Relaxed point defects in Y4Al4O11 (P1)

Each is one defect in a periodic cell, named by the atoms that it adds and removes. Nearby atoms may have rearranged, and its site needn't be the most stable one. Unless it was free, the lattice is the bulk crystal's, which may come from another functional.

O in place of one Al atom (Al15O45Y16, charge -2, atomic moments summing to 0.5 μB), loosely relaxed in r2SCAN:
76
Lattice="10.3658 -0.0082 0.0011 5.1541 -5.3199 -7.3733 -5.1737 5.3062 -7.3775" pbc="T T T"
Y 5.064 -0.087 -14.622
Y 0.13 -0.041 -14.591
Al 7.842 0.249 -12.826
O 0.97 -0.96 -12.552
O 6.332 -0.865 -12.513
Y 2.535 -1.92 -11.164
Y 5.037 0.439 -11.186
Y 0.304 0.579 -11.136
O 9.924 -2.596 -10.983
O 4.785 -2.498 -10.974
Y 7.752 -2.106 -10.991
O 8.331 0.145 -10.977
O 2.908 0.285 -10.857
O 6.733 -3.523 -9.539
O 1.074 -0.829 -9.472
O 6.294 -0.76 -9.521
Al 5.235 -2.4 -9.159
Al 0.073 2.874 -9.172
Al 5.169 2.946 -9.161
Al 10.41 -2.424 -9.146
Al 7.908 0.146 -9.146
Al 2.635 0.222 -9.083
O -1.432 3.975 -8.859
O 4.179 -3.988 -8.813
O 9.384 -3.998 -8.821
O 8.865 -1.378 -8.772
O 3.723 -1.29 -8.82
O -1.075 1.377 -8.837
O 4.162 1.381 -8.814
O 3.731 4.01 -8.816
O 7.415 -5.053 -7.462
O 5.691 -2.267 -7.353
O 7.411 0.452 -7.355
O 5.69 2.964 -7.365
O 12.511 -4.957 -7.309
Y 2.73 -2.732 -7.337
O 10.926 -2.233 -7.324
Y 5.231 -0.004 -7.336
Y 10.34 -0.033 -7.339
O 2.187 0.39 -7.301
Y 2.695 2.646 -7.309
O 0.501 2.954 -7.312
Y -2.446 2.753 -7.222
Y 7.907 -2.927 -7.118
O 4.179 -3.968 -5.817
O 9.533 -3.898 -5.802
O 3.706 -1.299 -5.834
O 8.914 -1.316 -5.793
O 4.165 1.34 -5.823
O 3.684 3.971 -5.794
O -0.971 1.291 -5.749
O -1.338 3.911 -5.733
Al 10.492 -2.388 -5.478
Al 5.221 -2.339 -5.496
Al 2.666 0.243 -5.459
Al 7.843 0.239 -5.469
Al 0.099 2.853 -5.451
Al 5.198 2.86 -5.459
O 6.687 -3.345 -5.17
O 6.283 -0.772 -5.206
O 12.023 -3.477 -5.125
O 1.142 -0.835 -5.112
O 1.601 1.798 -5.113
O 6.783 1.806 -5.141
O 10.026 -2.57 -3.601
O 4.796 -2.469 -3.645
Y 7.764 -2.221 -3.631
Y 2.612 -2.15 -3.615
O 3.13 0.106 -3.637
O 8.249 0.072 -3.617
Y 0.083 0.536 -3.609
Y 5.372 0.515 -3.589
O 1.15 -0.925 -2.178
O 6.345 -0.887 -2.094
Al 7.85 0.227 -1.765
Al 2.677 0.251 -1.837

O in place of one Al atom (Al15O45Y16, charge -6, atomic moments summing to 0.8 μB), loosely relaxed in r2SCAN:
76
Lattice="10.3658 -0.0082 0.0011 5.1541 -5.3199 -7.3733 -5.1737 5.3062 -7.3775" pbc="T T T"
Y 5.065 -0.125 -14.575
O 9.735 -0.287 -12.947
Al 7.933 0.215 -12.913
O 1.382 -1.211 -12.598
O 6.21 -0.774 -12.51
Y 0.426 0.519 -11.217
Y 2.667 -2.007 -11.145
Y 5.173 0.583 -11.127
O 4.891 -2.532 -10.997
O 9.896 -2.481 -11.04
Y 7.65 -2.05 -10.951
O 8.237 0.264 -11.02
O 2.958 0.349 -10.924
O 1.143 -0.846 -9.511
O 6.298 -0.741 -9.534
Al 10.399 -2.382 -9.237
Al 5.241 -2.35 -9.208
Al 2.662 0.271 -9.156
Al 7.883 0.343 -9.205
Al 0.13 2.859 -9.22
Al 5.275 2.985 -9.207
O -0.893 1.307 -8.986
O 3.755 4.027 -8.988
O 9.454 -3.991 -8.893
O 4.157 -3.926 -8.879
O 3.741 -1.257 -8.914
O 8.849 -1.325 -8.861
O 4.236 1.367 -8.862
O -1.372 3.897 -8.841
O 7.634 -5.105 -7.495
O 5.749 -2.211 -7.457
Y 2.797 2.635 -7.533
O 12.531 -4.97 -7.369
Y 2.648 -2.596 -7.443
O 10.843 -2.214 -7.393
Y -0.021 0.032 -7.406
Y 5.327 0.067 -7.367
O 2.201 0.408 -7.351
O 7.523 0.508 -7.37
Y 5.489 -4.853 -7.258
O 0.612 2.932 -7.331
O 5.462 3.197 -7.346
Y 7.991 -2.874 -7.227
Y -2.717 2.974 -7.061
O 3.942 -3.504 -6.045
O 3.814 -1.099 -6
O 8.968 -1.284 -5.876
O 9.486 -3.856 -5.831
O 4.284 1.364 -5.837
O -1.251 3.844 -5.768
O -0.852 1.243 -5.744
O 3.085 3.517 -5.667
Al 5.19 -2.268 -5.575
O 6.567 -3.487 -5.465
Al 10.493 -2.368 -5.517
Al 7.938 0.234 -5.496
Al 2.732 0.288 -5.475
Al 0.186 2.809 -5.494
Al 4.952 3.221 -5.5
O 6.362 -0.828 -5.267
O 11.939 -3.5 -5.18
O 1.239 -0.896 -5.166
O 6.926 1.703 -5.152
O 1.564 1.656 -4.969
O 4.831 -2.472 -3.735
O 10.023 -2.457 -3.668
Y 7.718 -2.365 -3.697
O 3.249 0.038 -3.671
O 8.272 0.096 -3.655
Y 5.469 0.626 -3.746
Y 2.626 -2.287 -3.639
Y 0.13 0.466 -3.628
O 1.25 -0.88 -2.196
O 6.33 -0.85 -2.175
Al 2.82 0.162 -1.895
Al 7.865 0.2 -1.82
